Relaxed crystal structures

LiMn15O32 (Fmmm), relaxed in r2SCAN+U:
{"group": "Fmmm", "cell": {"a": 12.469, "b": 12.46, "c": 11.488}, "sites": [["Li", "4a", 0, 0, 0], ["Mn", "4b", 0, 0, 0.5], ["Mn", "8i", 0, 0, 0.2472], ["Mn", "8e", 0.25, 0.25, 0], ["Mn", "8f", 0.25, 0.25, 0.25], ["Mn", "16n", 0.2508, 0, 0.1233], ["Mn", "16m", 0, 0.2498, 0.1256], ["O", "8g", 0.1583, 0, 0], ["O", "8g", 0.3498, 0, 0], ["O", "16n", 0.1529, 0, 0.2479], ["O", "16o", 0.0975, 0.2487, 0], ["O", "16l", 0.0982, 0.25, 0.25], ["O", "16m", 0, 0.1015, 0.1318], ["O", "16m", 0, 0.097, 0.3741], ["O", "32p", 0.251, 0.1529, 0.1249]]}

MnO2 (Pbca), relaxed in r2SCAN+U:
{"group": "Pbca", "cell": {"a": 8.775, "b": 5.252, "c": 5.016}, "sites": [["Mn", "8c", 0.1302, 0.1173, 0.8764], ["O", "8c", 0.0106, 0.1543, 0.1773], ["O", "8c", 0.2351, 0.115, 0.5432]]}

MnO2 (Cmmm), relaxed in r2SCAN+U:
{"group": "Cmmm", "cell": {"a": 12.42, "b": 12.376, "c": 8.681}, "sites": [["Mn", "4k", 0, 0, 0.326], ["Mn", "2b", 0.5, 0, 0], ["Mn", "4l", 0, 0.5, 0.3317], ["Mn", "4e", 0.25, 0.25, 0], ["Mn", "8m", 0.25, 0.25, 0.3333], ["Mn", "8o", 0.2566, 0, 0.1758], ["Mn", "4h", 0.2464, 0, 0.5], ["Mn", "8n", 0, 0.2444, 0.1682], ["Mn", "4j", 0, 0.2485, 0.5], ["O", "8o", 0.1537, 0, 0.3347], ["O", "4g", 0.343, 0, 0], ["O", "8o", 0.3486, 0, 0.3389], ["O", "8p", 0.0983, 0.2487, 0], ["O", "16r", 0.0981, 0.2522, 0.3347], ["O", "8n", 0, 0.0997, 0.1743], ["O", "4j", 0, 0.0972, 0.5], ["O", "8n", 0, 0.4033, 0.166], ["O", "4j", 0, 0.4033, 0.5], ["O", "16r", 0.2469, 0.1512, 0.1659], ["O", "8q", 0.249, 0.1533, 0.5]]}

MnO2 (Pbca), relaxed in r2SCAN:
{"group": "Pbca", "cell": {"a": 8.753, "b": 5.239, "c": 4.996}, "sites": [["Mn", "8c", 0.1302, 0.1173, 0.8768], ["O", "8c", 0.0106, 0.1535, 0.1777], ["O", "8c", 0.2342, 0.1134, 0.5434]]}

LiMn4O8 (I41/a), relaxed in r2SCAN+U:
{"group": "I4_1/a", "origin": 2, "cell": {"a": 12.91, "c": 5.768}, "sites": [["Li", "8c", 0, 0, 0], ["Mn", "16f", 0.1282, 0.13, -0.0018], ["Mn", "16f", 0.1201, 0.1215, 0.499], ["O", "16f", 0.9718, 0.1333, -0.0038], ["O", "16f", 0.2772, 0.1307, 0.0084], ["O", "16f", 0.9707, 0.1229, 0.5053], ["O", "16f", 0.2764, 0.1309, 0.4888]]}
